Relaxed structures from a DFT study of the Ti-terminated C49 TiSi2(010) / 4 atomic planes of hcp Ru(0001) / Ti-terminated C49 TiSi2(010) junction

They can include metastable forms and reference structures, such as a clean host or a free molecule. Learned potentials proposed many of the starting structures, and made any amorphous part.

The stack (Ru48Si72Ti48), relaxed in r2SCAN under constraints:
168
Lattice="7.9734 0 0 -2.9546 9.4861 0 0 0 43" pbc="T T F"
Ti 6.398 0.791 6.5
Ti 3.248 2.372 6.5
Ti 0.098 3.953 6.5
Ti 4.921 5.534 6.5
Ti 1.771 7.115 6.5
Ti -1.379 8.696 6.5
Si 3.987 0 7.107
Si 0.836 1.581 7.107
Si 5.66 3.162 7.107
Si 2.509 4.743 7.107
Si -0.641 6.324 7.107
Si 4.182 7.905 7.107
Si 0 0 8.68
Si 4.823 1.581 8.68
Si 1.673 3.162 8.68
Si -1.477 4.743 8.68
Si 3.346 6.324 8.68
Si 0.196 7.905 8.68
Ti 2.412 0.791 9.287
Ti -0.739 2.372 9.287
Ti 4.085 3.953 9.287
Ti 0.934 5.534 9.287
Ti -2.216 7.115 9.287
Ti 2.607 8.696 9.287
Si 6.387 0.796 11.285
Si 0.822 1.572 11.31
Si 3.244 2.37 11.261
Si 5.666 3.168 11.31
Si 0.103 3.944 11.285
Si 2.511 4.747 11.309
Si 4.924 5.541 11.276
Si -0.638 6.314 11.307
Si 1.767 7.114 11.278
Si 4.174 7.911 11.306
Si -1.388 8.686 11.276
Si 1.024 9.479 11.308
Ti 4.798 1.606 13.258
Ti 1.678 3.132 13.254
Ti -1.461 4.739 13.275
Ti 3.341 6.366 13.274
Ti 0.191 7.862 13.269
Ti 4.99 9.48 13.277
Si 2.363 0.711 13.871
Si 4.108 4.028 13.87
Si 5.751 7.11 13.932
Si 0.978 5.47 14.014
Si 2.558 8.758 14.03
Si 7.225 2.363 14.161
Si 3.228 2.371 15.302
Si 1.76 7.117 15.712
Si 4.971 5.682 15.819
Si -1.436 8.524 15.819
Ti 3.814 0.009 15.918
Ti 0.902 1.417 15.944
Ti 5.555 3.297 15.938
Ti 2.659 4.744 15.924
Ti -0.563 6.2 15.875
Ti 4.097 8.008 15.897
Si 0.212 3.828 16.039
Si 6.248 0.894 16.059
Ru 3.229 2.381 17.716
Ru 5.748 7.097 17.895
Ru 3.03 7.079 18.049
Ru 0.421 7.193 18.03
Ru 2.005 0.012 18.099
Ru 7.323 0.028 18.097
Ru 4.447 4.735 18.093
Ru -0.889 4.751 18.1
Ru 4.686 0.014 18.179
Ru 5.912 2.34 18.177
Ru 0.565 2.41 18.173
Ru 1.758 4.732 18.171
Ru 0.667 0.793 20.239
Ru 3.312 0.83 20.21
Ru 1.926 3.158 20.2
Ru 4.537 3.175 20.209
Ru 3.127 5.549 20.214
Ru 0.441 5.614 20.235
Ru 5.769 5.588 20.199
Ru -0.928 7.913 20.18
Ru 1.747 7.934 20.233
Ru 4.405 7.901 20.199
Ru 5.979 0.813 20.29
Ru -0.78 3.201 20.259
Ru 4.652 0.028 22.329
Ru 0.585 2.376 22.285
Ru 3.241 2.402 22.334
Ru 5.853 2.419 22.344
Ru 4.467 4.747 22.333
Ru -0.861 4.784 22.304
Ru 1.799 4.763 22.254
Ru 3.077 7.129 22.311
Ru 0.42 7.162 22.345
Ru 4.383 9.449 22.309
Ru -0.945 9.475 22.344
Ru -2.222 7.15 22.363
Ru 0.695 0.826 24.444
Ru 3.332 0.842 24.45
Ru 6.02 0.845 24.373
Ru -0.759 3.167 24.371
Ru 1.866 3.236 24.367
Ru 0.455 5.549 24.447
Ru 3.092 5.562 24.365
Ru 5.773 5.564 24.443
Ru 4.404 7.87 24.514
Ru 1.794 7.984 24.495
Ru -0.924 7.966 24.649
Ru 4.55 3.195 24.828
Si -0.407 1.749 26.504
Si 1.531 4.682 26.484
Ti 5.12 0.832 26.62
Ti 2.225 2.279 26.606
Ti -1.096 4.161 26.6
Ti 3.965 5.569 26.625
Ti 0.729 7.053 26.647
Si -1.712 6.54 26.72
Ti -2.587 8.864 26.669
Si -0.147 9.38 26.723
Si 3.064 7.946 26.835
Si 4.551 3.206 27.242
Si 0.554 3.214 28.383
Si 6.801 0.108 28.531
Si 2.267 6.305 28.514
Si -0.927 7.952 28.61
Si 3.671 1.548 28.673
Si 5.416 4.867 28.673
Ti 1.267 0.838 29.269
Ti 6.101 2.446 29.29
Ti 2.981 3.971 29.286
Ti -0.165 5.583 29.267
Ti 4.633 7.201 29.275
Ti 1.483 8.697 29.27
Si 5.268 0.83 31.235
Si 2.113 2.409 31.234
Si -1.016 4.006 31.234
Si 3.8 5.584 31.236
Si 0.651 7.152 31.238
Si -2.511 8.749 31.237
Si 2.855 0.037 31.268
Si -0.297 1.633 31.259
Si 4.535 3.207 31.283
Si 1.392 4.781 31.26
Si -1.761 6.377 31.268
Si 3.057 7.95 31.267
Ti 6.844 0.045 33.258
Ti 3.694 1.626 33.258
Ti 0.544 3.207 33.258
Ti 5.367 4.788 33.258
Ti 2.217 6.369 33.258
Ti -0.933 7.95 33.258
Si 1.283 0.835 33.865
Si 6.106 2.416 33.865
Si 2.956 3.997 33.865
Si -0.195 5.578 33.865
Si 4.629 7.159 33.865
Si 1.478 8.74 33.865
Si 5.269 0.835 35.437
Si 2.119 2.416 35.437
Si -1.031 3.997 35.437
Si 3.792 5.578 35.437
Si 0.642 7.159 35.437
Si -2.508 8.74 35.437
Ti 2.858 0.045 36.044
Ti -0.292 1.626 36.044
Ti 4.531 3.207 36.044
Ti 1.381 4.788 36.044
Ti -1.77 6.369 36.044
Ti 3.053 7.95 36.044

The stack (Ru48Si72Ti48), relaxed in r2SCAN under constraints:
168
Lattice="7.9734 0 0 -2.9546 9.4861 0 0 0 43" pbc="T T F"
Ti 6.398 0.791 6.5
Ti 3.248 2.372 6.5
Ti 0.098 3.953 6.5
Ti 4.921 5.534 6.5
Ti 1.771 7.115 6.5
Ti -1.379 8.696 6.5
Si 3.987 0 7.107
Si 0.836 1.581 7.107
Si 5.66 3.162 7.107
Si 2.509 4.743 7.107
Si -0.641 6.324 7.107
Si 4.182 7.905 7.107
Si 0 0 8.68
Si 4.823 1.581 8.68
Si 1.673 3.162 8.68
Si -1.477 4.743 8.68
Si 3.346 6.324 8.68
Si 0.196 7.905 8.68
Ti 2.412 0.791 9.287
Ti -0.739 2.372 9.287
Ti 4.085 3.953 9.287
Ti 0.934 5.534 9.287
Ti -2.216 7.115 9.287
Ti 2.607 8.696 9.287
Si 6.402 0.792 11.279
Si 0.834 1.591 11.309
Si 3.246 2.365 11.278
Si 5.658 3.158 11.309
Si 0.092 3.961 11.285
Si 2.503 4.738 11.311
Si 4.925 5.535 11.262
Si -0.627 6.333 11.312
Si 1.781 7.11 11.286
Si 4.19 7.912 11.31
Si -1.371 8.706 11.278
Si 1.041 9.48 11.307
Ti 0.006 0.042 13.275
Ti 4.831 1.539 13.273
Ti 1.653 3.17 13.276
Ti -1.485 4.772 13.256
Ti 3.371 6.298 13.26
Ti 0.221 7.914 13.28
Si 2.425 0.804 13.939
Si 4.058 3.874 13.876
Si -2.171 7.19 13.873
Si 7.191 2.435 14.017
Si 2.654 8.633 14.035
Si 0.942 5.548 14.161
Si 4.936 5.53 15.312
Si 6.409 0.785 15.712
Si -1.322 8.86 15.804
Ti 0.761 1.698 15.873
Si 3.194 2.222 15.855
Ti 5.507 3.155 15.929
Ti 2.608 4.607 15.937
Ti 4.357 7.896 15.923
Ti 1.116 9.385 15.906
Si -0.019 4.069 16.015
Ti -0.709 6.484 15.951
Si 1.922 7.011 16.075
Ru 4.94 5.525 17.74
Ru 2.422 0.802 17.924
Ru 7.74 0.722 18.028
Ru 5.135 0.838 18.048
Ru 1.083 3.171 18.068
Ru 3.716 3.183 18.122
Ru -1.81 7.905 18.098
Ru 0.84 7.879 18.121
Ru 6.407 3.183 18.177
Ru -0.369 5.5 18.172
Ru 2.254 5.564 18.18
Ru 3.465 7.913 18.162
Ru 1.113 0.004 20.186
Ru 3.768 0.002 20.202
Ru -0.255 2.312 20.246
Ru 2.379 2.332 20.193
Ru 5.054 2.345 20.23
Ru 6.255 4.747 20.21
Ru 3.626 4.751 20.208
Ru -0.477 7.099 20.243
Ru 4.849 7.1 20.208
Ru 3.458 9.48 20.234
Ru 0.964 4.71 20.264
Ru 2.194 7.103 20.293
Ru 2.431 0.775 22.318
Ru 5.076 0.766 22.349
Ru 1.04 3.154 22.344
Ru 3.695 3.151 22.259
Ru 6.366 3.155 22.309
Ru -0.365 5.508 22.342
Ru 2.263 5.503 22.343
Ru 4.926 5.544 22.287
Ru -1.83 7.943 22.305
Ru 0.835 7.909 22.321
Ru 7.73 0.764 22.366
Ru 3.511 7.922 22.359
Ru 2.424 2.342 24.389
Ru 5.05 2.375 24.431
Ru 3.635 4.69 24.371
Ru 6.258 4.754 24.379
Ru -0.517 7.072 24.375
Ru 2.173 7.071 24.43
Ru 1.104 0.046 24.525
Ru -0.275 2.349 24.454
Ru 4.806 7.082 24.484
Ru 0.754 9.416 24.503
Ru 3.467 9.451 24.629
Ru 0.949 4.728 24.812
Si 3.965 3.241 26.476
Si 5.906 6.181 26.537
Ti 4.77 0.866 26.646
Ti 1.531 2.353 26.629
Ti 6.596 3.766 26.6
Ti 3.279 5.644 26.614
Ti 0.381 7.094 26.622
Si 7.21 1.389 26.744
Si 2.693 8.029 26.696
Ti 5.127 8.552 26.678
Si -0.521 9.464 26.84
Si 0.952 4.719 27.239
Si 4.945 4.701 28.39
Si 3.233 1.616 28.518
Si -1.303 7.813 28.535
Si 3.463 9.446 28.612
Si 0.084 3.059 28.678
Si 1.829 6.374 28.676
Ti 0.862 0.72 29.276
Ti 5.666 2.334 29.271
Ti 2.516 3.95 29.291
Ti -0.602 5.476 29.295
Ti 4.234 7.079 29.275
Ti 1.057 8.71 29.278
Si 4.846 0.767 31.244
Si 1.697 2.336 31.241
Si 6.514 3.914 31.24
Si 3.384 5.51 31.24
Si 0.229 7.089 31.242
Si 5.053 8.657 31.242
Si 7.258 1.542 31.273
Si 4.106 3.138 31.265
Si 0.962 4.713 31.289
Si 5.794 6.287 31.266
Si 2.641 7.882 31.273
Si -0.515 9.456 31.272
Ti 3.279 1.551 33.264
Ti 0.129 3.132 33.264
Ti 4.952 4.713 33.264
Ti 1.802 6.294 33.264
Ti -1.348 7.875 33.264
Ti 3.475 9.456 33.264
Si 0.868 0.761 33.871
Si 5.691 2.342 33.871
Si 2.541 3.923 33.871
Si -0.609 5.504 33.871
Si 4.214 7.085 33.871
Si 1.063 8.666 33.871
Si 4.854 0.761 35.444
Si 1.704 2.342 35.444
Si 6.527 3.923 35.444
Si 3.377 5.504 35.444
Si 0.227 7.085 35.444
Si 5.05 8.666 35.444
Ti 7.266 1.551 36.051
Ti 4.116 3.132 36.051
Ti 0.966 4.713 36.051
Ti 5.789 6.294 36.051
Ti 2.639 7.875 36.051
Ti -0.512 9.456 36.051

The stack (Ru48Si72Ti48), relaxed in r2SCAN under constraints:
168
Lattice="7.9734 0 0 -2.9546 9.4861 0 0 0 43" pbc="T T F"
Ti 6.398 0.791 6.5
Ti 3.248 2.372 6.5
Ti 0.098 3.953 6.5
Ti 4.921 5.534 6.5
Ti 1.771 7.115 6.5
Ti -1.379 8.696 6.5
Si 3.987 0 7.107
Si 0.836 1.581 7.107
Si 5.66 3.162 7.107
Si 2.509 4.743 7.107
Si -0.641 6.324 7.107
Si 4.182 7.905 7.107
Si 0 0 8.68
Si 4.823 1.581 8.68
Si 1.673 3.162 8.68
Si -1.477 4.743 8.68
Si 3.346 6.324 8.68
Si 0.196 7.905 8.68
Ti 2.412 0.791 9.287
Ti -0.739 2.372 9.287
Ti 4.085 3.953 9.287
Ti 0.934 5.534 9.287
Ti -2.216 7.115 9.287
Ti 2.607 8.696 9.287
Si 6.388 0.796 11.287
Si 0.824 1.573 11.313
Si 3.246 2.371 11.265
Si 5.667 3.167 11.312
Si 0.103 3.945 11.286
Si 2.512 4.747 11.311
Si 4.924 5.54 11.278
Si -0.638 6.316 11.309
Si 1.768 7.114 11.281
Si 4.174 7.911 11.309
Si -1.388 8.687 11.279
Si 1.025 9.479 11.311
Ti 4.802 1.603 13.264
Ti 1.68 3.136 13.258
Ti -1.457 4.737 13.275
Ti 3.343 6.363 13.276
Ti 0.19 7.865 13.274
Ti 4.991 9.481 13.282
Si 2.367 0.717 13.874
Si 4.115 4.026 13.875
Si 5.749 7.108 13.935
Si 0.977 5.476 14.026
Si 2.561 8.75 14.041
Si 7.228 2.365 14.158
Si 3.234 2.374 15.317
Si 1.762 7.12 15.74
Si 4.972 5.675 15.828
Si -1.433 8.542 15.807
Ti 3.816 0.011 15.926
Ti 0.904 1.43 15.948
Ti 5.564 3.293 15.945
Ti 2.663 4.747 15.924
Ti -0.574 6.215 15.876
Ti 4.11 8 15.906
Si 0.214 3.843 16.021
Si 6.255 0.89 16.053
Ru 3.236 2.381 17.75
Ru 5.75 7.096 17.947
Ru 2.005 0.012 18.102
Ru 7.329 0.027 18.096
Ru -0.877 4.74 18.078
Ru 4.464 4.723 18.103
Ru 3.036 7.064 18.05
Ru 0.425 7.176 18.055
Ru 4.7 0.007 18.162
Ru 5.924 2.333 18.184
Ru 0.574 2.406 18.184
Ru 1.77 4.722 18.162
Ru 0.666 0.808 20.245
Ru 3.313 0.833 20.211
Ru 1.927 3.17 20.227
Ru 4.556 3.175 20.221
Ru 3.134 5.545 20.225
Ru 0.467 5.585 20.224
Ru 5.778 5.583 20.189
Ru -0.941 7.932 20.179
Ru 1.757 7.931 20.224
Ru 4.394 7.917 20.203
Ru 5.981 0.795 20.3
Ru -0.756 3.179 20.275
Ru 4.633 0.016 22.332
Ru 3.256 2.403 22.33
Ru 5.923 2.362 22.331
Ru -0.828 4.768 22.28
Ru 1.835 4.772 22.334
Ru 4.464 4.777 22.328
Ru 3.077 7.115 22.345
Ru 5.724 7.139 22.31
Ru 0.409 7.152 22.255
Ru 1.996 0.03 22.352
Ru 7.331 0.015 22.376
Ru 0.612 2.364 22.366
Ru 4.62 3.225 24.393
Ru 5.816 5.541 24.371
Ru 0.466 5.615 24.372
Ru 1.691 7.94 24.393
Ru 5.965 0.772 24.5
Ru 3.355 0.883 24.505
Ru -0.706 3.207 24.477
Ru 1.927 3.224 24.452
Ru -0.939 7.92 24.46
Ru 4.385 7.935 24.453
Ru 0.64 0.851 24.61
Ru 3.154 5.566 24.806
Si 6.176 4.105 26.534
Si 0.136 7.056 26.503
Ti 3.728 3.199 26.631
Ti 0.826 4.653 26.61
Ti 5.487 6.517 26.608
Ti 2.575 7.936 26.629
Ti -0.673 9.432 26.649
Ti 6.965 1.732 26.68
Si 1.419 2.272 26.728
Si 4.869 8.892 26.747
Si 4.628 0.827 26.815
Si 3.157 5.572 27.239
Si -0.838 5.581 28.397
Si 5.413 2.471 28.529
Si 0.875 8.683 28.515
Si 0.642 0.838 28.62
Si 2.276 3.921 28.68
Si 4.023 7.229 28.681
Ti 6.2 0.081 29.281
Ti 3.048 1.583 29.279
Ti -0.125 3.209 29.28
Ti 4.71 4.81 29.297
Ti 1.589 6.343 29.291
Ti -1.555 7.952 29.273
Si 2.217 0.035 31.246
Si 7.028 1.631 31.246
Si 3.879 3.199 31.244
Si 0.724 4.78 31.243
Si 5.567 6.374 31.243
Si 2.411 7.953 31.244
Si 4.623 0.832 31.274
Si 1.466 2.407 31.277
Si 6.288 4.001 31.269
Si 3.145 5.576 31.291
Si 0.002 7.151 31.268
Si 4.824 8.745 31.276
Ti 0.633 0.832 33.268
Ti 5.456 2.413 33.268
Ti 2.306 3.994 33.268
Ti -0.844 5.575 33.268
Ti 3.979 7.156 33.268
Ti 0.829 8.737 33.268
Si 6.195 0.041 33.875
Si 3.045 1.622 33.875
Si -0.105 3.203 33.875
Si 4.718 4.784 33.875
Si 1.568 6.365 33.875
Si -1.583 7.946 33.875
Si 2.208 0.041 35.448
Si 7.032 1.622 35.448
Si 3.881 3.203 35.448
Si 0.731 4.784 35.448
Si 5.554 6.365 35.448
Si 2.404 7.946 35.448
Ti 4.62 0.832 36.055
Ti 1.47 2.413 36.055
Ti 6.293 3.994 36.055
Ti 3.143 5.575 36.055
Ti -0.008 7.156 36.055
Ti 4.816 8.737 36.055

The stack (Ru48Si72Ti48, net moment 16.7 μB), relaxed in r2SCAN under constraints:
168
Lattice="7.9734 0 0 -2.9546 9.4861 0 0 0 43" pbc="T T F"
Ti 6.398 0.791 6.5
Ti 3.248 2.372 6.5
Ti 0.098 3.953 6.5
Ti 4.921 5.534 6.5
Ti 1.771 7.115 6.5
Ti -1.379 8.696 6.5
Si 3.987 0 7.107
Si 0.836 1.581 7.107
Si 5.66 3.162 7.107
Si 2.509 4.743 7.107
Si -0.641 6.324 7.107
Si 4.182 7.905 7.107
Si 0 0 8.68
Si 4.823 1.581 8.68
Si 1.673 3.162 8.68
Si -1.477 4.743 8.68
Si 3.346 6.324 8.68
Si 0.196 7.905 8.68
Ti 2.412 0.791 9.287
Ti -0.739 2.372 9.287
Ti 4.085 3.953 9.287
Ti 0.934 5.534 9.287
Ti -2.216 7.115 9.287
Ti 2.607 8.696 9.287
Si 6.391 0.798 11.292
Si 0.826 1.574 11.313
Si 3.248 2.372 11.268
Si 5.67 3.17 11.313
Si 0.106 3.946 11.292
Si 2.515 4.749 11.313
Si 4.928 5.542 11.285
Si -0.634 6.316 11.311
Si 1.771 7.115 11.286
Si 4.178 7.914 11.309
Si -1.385 8.688 11.285
Si 1.027 9.481 11.312
Ti 4.804 1.61 13.259
Ti 1.687 3.133 13.255
Ti -1.453 4.742 13.273
Ti 3.349 6.371 13.274
Ti 0.199 7.864 13.27
Ti 4.997 9.484 13.276
Si 2.371 0.711 13.883
Si 4.119 4.035 13.881
Si -2.214 7.115 13.946
Si 0.987 5.471 14.024
Si 2.567 8.763 14.039
Si 7.234 2.367 14.17
Si 3.24 2.376 15.307
Si 1.773 7.122 15.717
Si 4.985 5.689 15.839
Si -1.423 8.529 15.838
Ti 3.827 0.013 15.929
Ti 5.568 3.303 15.948
Ti 2.673 4.751 15.935
Ti -0.55 6.206 15.885
Ti 4.11 8.014 15.907
Ti 0.914 1.421 15.955
Si 6.261 0.899 16.073
Si 0.226 3.834 16.052
Ru 3.248 2.386 17.723
Ru -2.205 7.102 17.915
Ru 0.441 7.2 18.038
Ru 2.027 0.02 18.115
Ru 7.345 0.034 18.109
Ru 4.467 4.739 18.108
Ru -0.869 4.756 18.113
Ru 3.051 7.084 18.058
Ru 4.707 0.02 18.189
Ru 5.934 2.348 18.189
Ru 0.587 2.415 18.186
Ru 1.779 4.738 18.183
Ru 3.335 0.837 20.223
Ru 1.949 3.164 20.212
Ru 4.561 3.181 20.222
Ru 0.465 5.621 20.247
Ru 3.15 5.556 20.227
Ru 5.792 5.594 20.212
Ru -0.903 7.92 20.193
Ru 1.771 7.94 20.244
Ru 4.428 7.908 20.211
Ru 0.69 0.8 20.251
Ru 6.003 0.819 20.3
Ru -0.756 3.207 20.27
Ru 4.678 0.034 22.34
Ru 0.61 2.383 22.297
Ru 3.266 2.409 22.345
Ru -0.836 4.79 22.316
Ru 1.825 4.771 22.267
Ru 4.492 4.753 22.344
Ru 3.102 7.136 22.324
Ru 4.408 9.455 22.321
Ru 5.878 2.426 22.355
Ru -2.197 7.157 22.375
Ru 0.445 7.169 22.357
Ru -0.919 9.482 22.356
Ru 6.048 0.853 24.384
Ru -0.733 3.176 24.382
Ru 1.893 3.243 24.379
Ru 3.12 5.57 24.378
Ru 0.723 0.834 24.455
Ru 3.36 0.851 24.459
Ru 0.483 5.557 24.459
Ru 5.801 5.571 24.452
Ru 4.431 7.876 24.53
Ru 1.822 7.993 24.509
Ru -0.895 7.974 24.652
Ru 4.579 3.204 24.845
Si -0.372 1.757 26.515
Si 1.567 4.691 26.494
Ti 5.154 0.84 26.633
Ti 2.26 2.287 26.62
Ti -1.059 4.169 26.613
Ti 4.001 5.577 26.639
Si -1.677 6.548 26.729
Ti 0.763 7.062 26.661
Ti -2.55 8.871 26.683
Si -0.112 9.387 26.728
Si 3.1 7.954 26.851
Si 4.588 3.215 27.26
Si 0.593 3.223 28.397
Si 6.841 0.119 28.544
Si 2.306 6.313 28.529
Si -0.886 7.962 28.621
Si 3.709 1.555 28.686
Si 5.457 4.88 28.685
Ti 1.308 0.848 29.295
Ti 6.141 2.457 29.312
Ti 3.024 3.98 29.309
Ti -0.124 5.592 29.292
Ti 4.674 7.212 29.298
Ti 1.525 8.706 29.294
Si 2.9 0.048 31.283
Si 5.313 0.841 31.254
Si -0.251 1.645 31.275
Si 2.158 2.42 31.255
Si 4.58 3.219 31.3
Si -0.971 4.017 31.254
Si 1.437 4.792 31.275
Si 3.846 5.596 31.256
Si -1.715 6.389 31.283
Si 0.696 7.163 31.258
Si 3.102 7.961 31.282
Si -2.466 8.76 31.257
Ti 6.894 0.057 33.281
Ti 3.744 1.638 33.281
Ti 0.593 3.219 33.281
Ti 5.417 4.8 33.281
Ti 2.266 6.381 33.281
Ti -0.884 7.962 33.281
Si 1.332 0.847 33.888
Si 6.155 2.428 33.888
Si 3.005 4.009 33.888
Si -0.145 5.59 33.888
Si 4.678 7.171 33.888
Si 1.528 8.752 33.888
Si 5.319 0.847 35.461
Si 2.168 2.428 35.461
Si -0.982 4.009 35.461
Si 3.841 5.59 35.461
Si 0.691 7.171 35.461
Si -2.459 8.752 35.461
Ti 2.907 0.057 36.068
Ti -0.243 1.638 36.068
Ti 4.58 3.219 36.068
Ti 1.43 4.8 36.068
Ti -1.72 6.381 36.068
Ti 3.103 7.962 36.068

One of the parted halves (Ru48Si36Ti24), relaxed in r2SCAN with the first 24 atoms held:
108
Lattice="7.9734 0 0 -2.9546 9.4861 0 0 0 43" pbc="T T F"
Ti 6.398 0.791 6.5
Ti 3.248 2.372 6.5
Ti 0.098 3.953 6.5
Ti 4.921 5.534 6.5
Ti 1.771 7.115 6.5
Ti -1.379 8.696 6.5
Si 3.987 0 7.107
Si 0.836 1.581 7.107
Si 5.66 3.162 7.107
Si 2.509 4.743 7.107
Si -0.641 6.324 7.107
Si 4.182 7.905 7.107
Si 0 0 8.68
Si 4.823 1.581 8.68
Si 1.673 3.162 8.68
Si -1.477 4.743 8.68
Si 3.346 6.324 8.68
Si 0.196 7.905 8.68
Ti 2.412 0.791 9.287
Ti -0.739 2.372 9.287
Ti 4.085 3.953 9.287
Ti 0.934 5.534 9.287
Ti -2.216 7.115 9.287
Ti 2.607 8.696 9.287
Si 6.389 0.798 11.287
Si 0.825 1.573 11.314
Si 3.248 2.372 11.264
Si 5.67 3.17 11.313
Si 0.107 3.945 11.287
Si 2.516 4.749 11.312
Si 4.928 5.543 11.28
Si -0.635 6.316 11.309
Si 1.77 7.115 11.28
Si 4.177 7.913 11.308
Si -1.386 8.686 11.28
Si 1.026 9.481 11.311
Ti 4.803 1.612 13.261
Ti 1.686 3.132 13.259
Ti -1.452 4.743 13.274
Ti 3.348 6.374 13.273
Ti 0.196 7.861 13.27
Ti 4.995 9.481 13.277
Si 2.368 0.707 13.883
Si 4.121 4.041 13.881
Si 0.992 5.47 14.011
Si -2.215 7.114 13.969
Si 2.559 8.765 14.031
Si 7.234 2.363 14.174
Si 3.241 2.378 15.307
Si 1.772 7.124 15.703
Ti 3.815 0.009 15.926
Ti 5.575 3.32 15.943
Ti 2.681 4.758 15.928
Si 4.99 5.711 15.9
Ti -0.54 6.189 15.88
Ti 4.093 8.03 15.905
Si -1.431 8.504 15.902
Ti 0.913 1.406 15.952
Si 0.243 3.822 16.049
Si 6.247 0.915 16.093
Ru 3.246 2.391 17.725
Ru -2.211 7.106 17.936
Ru 3.048 7.073 18.05
Ru 0.443 7.208 18.014
Ru 2.022 0.03 18.118
Ru 7.347 0.04 18.101
Ru -0.871 4.745 18.086
Ru 4.471 4.726 18.122
Ru 4.717 0.01 18.159
Ru 0.584 2.419 18.184
Ru 5.926 2.355 18.189
Ru 1.779 4.734 18.166
Ru 3.338 0.836 20.218
Ru 1.94 3.175 20.227
Ru 4.56 3.176 20.235
Ru 0.483 5.6 20.246
Ru 3.152 5.553 20.235
Ru 5.805 5.589 20.202
Ru -0.906 7.92 20.18
Ru 1.771 7.935 20.232
Ru 4.42 7.917 20.2
Ru 0.683 0.819 20.254
Ru 5.993 0.815 20.298
Ru -0.746 3.202 20.28
Ru -2.207 7.136 22.348
Ru 0.444 7.146 22.344
Ru 3.11 7.139 22.347
Ru 2.017 0.013 22.354
Ru 4.664 0.018 22.365
Ru 7.334 0.004 22.358
Ru 0.608 2.394 22.367
Ru 3.257 2.391 22.363
Ru 5.913 2.396 22.37
Ru -0.814 4.781 22.353
Ru 1.846 4.761 22.354
Ru 4.51 4.763 22.352
Ru 0.68 0.823 24.403
Ru 3.333 0.837 24.415
Ru 5.987 0.83 24.407
Ru -0.734 3.21 24.415
Ru 1.924 3.207 24.415
Ru 4.573 3.203 24.416
Ru 0.514 5.578 24.405
Ru 3.174 5.571 24.395
Ru 5.829 5.58 24.403
Ru -0.893 7.948 24.407
Ru 1.776 7.933 24.408
Ru 4.433 7.946 24.409

One of the parted halves (Ru48Si36Ti24, net moment 8.4 μB), relaxed in r2SCAN with the first 24 atoms held:
108
Lattice="7.9734 0 0 -2.9546 9.4861 0 0 0 43" pbc="T T F"
Ti 6.398 0.791 6.5
Ti 3.248 2.372 6.5
Ti 0.098 3.953 6.5
Ti 4.921 5.534 6.5
Ti 1.771 7.115 6.5
Ti -1.379 8.696 6.5
Si 3.987 0 7.107
Si 0.836 1.581 7.107
Si 5.66 3.162 7.107
Si 2.509 4.743 7.107
Si -0.641 6.324 7.107
Si 4.182 7.905 7.107
Si 0 0 8.68
Si 4.823 1.581 8.68
Si 1.673 3.162 8.68
Si -1.477 4.743 8.68
Si 3.346 6.324 8.68
Si 0.196 7.905 8.68
Ti 2.412 0.791 9.287
Ti -0.739 2.372 9.287
Ti 4.085 3.953 9.287
Ti 0.934 5.534 9.287
Ti -2.216 7.115 9.287
Ti 2.607 8.696 9.287
Si 6.389 0.799 11.295
Si 0.824 1.572 11.316
Si 3.247 2.372 11.27
Si 5.669 3.17 11.315
Si 0.105 3.945 11.294
Si 2.515 4.749 11.315
Si 4.927 5.543 11.287
Si -0.637 6.316 11.311
Si 1.769 7.116 11.286
Si 4.176 7.914 11.311
Si -1.387 8.686 11.287
Si 1.025 9.481 11.314
Ti 4.8 1.614 13.261
Ti 1.686 3.13 13.259
Ti -1.454 4.743 13.272
Ti 3.345 6.375 13.271
Ti 0.195 7.86 13.267
Ti 4.992 9.482 13.275
Si 2.365 0.703 13.892
Si 4.12 4.045 13.889
Si 0.99 5.467 14.017
Si -2.217 7.115 13.981
Si 2.557 8.768 14.036
Si 7.232 2.364 14.182
Si 3.24 2.377 15.31
Si 1.77 7.121 15.7
Ti 3.812 0.006 15.933
Ti 5.573 3.324 15.95
Ti 2.68 4.756 15.935
Si 4.988 5.716 15.917
Ti -0.542 6.189 15.886
Ti 4.088 8.032 15.913
Si -1.437 8.5 15.925
Ti 0.91 1.405 15.959
Si 6.241 0.918 16.106
Si 0.242 3.822 16.065
Ru 3.242 2.392 17.729
Ru 5.757 7.108 17.95
Ru 0.438 7.213 18.019
Ru 2.02 0.036 18.13
Ru 7.344 0.042 18.11
Ru -0.876 4.747 18.096
Ru 4.465 4.728 18.132
Ru 3.044 7.074 18.057
Ru 4.713 0.013 18.168
Ru 0.582 2.42 18.193
Ru 5.922 2.358 18.198
Ru 1.775 4.737 18.173
Ru 3.335 0.839 20.23
Ru 1.936 3.178 20.235
Ru 4.556 3.178 20.245
Ru 3.147 5.556 20.245
Ru 5.801 5.591 20.213
Ru -0.91 7.922 20.19
Ru 1.767 7.938 20.24
Ru 4.416 7.92 20.209
Ru 0.679 0.821 20.265
Ru 5.989 0.818 20.307
Ru -0.75 3.205 20.289
Ru 0.478 5.604 20.254
Ru 2.012 0.016 22.363
Ru 4.66 0.021 22.374
Ru 7.329 0.007 22.367
Ru 0.605 2.397 22.377
Ru 3.253 2.394 22.373
Ru 5.909 2.399 22.38
Ru -0.819 4.784 22.362
Ru 1.841 4.765 22.362
Ru 4.505 4.766 22.36
Ru -2.211 7.139 22.358
Ru 0.44 7.148 22.354
Ru 3.105 7.141 22.356
Ru 0.675 0.828 24.413
Ru 3.328 0.84 24.425
Ru 5.982 0.834 24.417
Ru -0.738 3.212 24.424
Ru 1.92 3.209 24.425
Ru 4.57 3.205 24.426
Ru 0.509 5.582 24.414
Ru 3.168 5.575 24.404
Ru 5.824 5.584 24.412
Ru -0.896 7.949 24.416
Ru 1.772 7.935 24.417
Ru 4.429 7.948 24.417
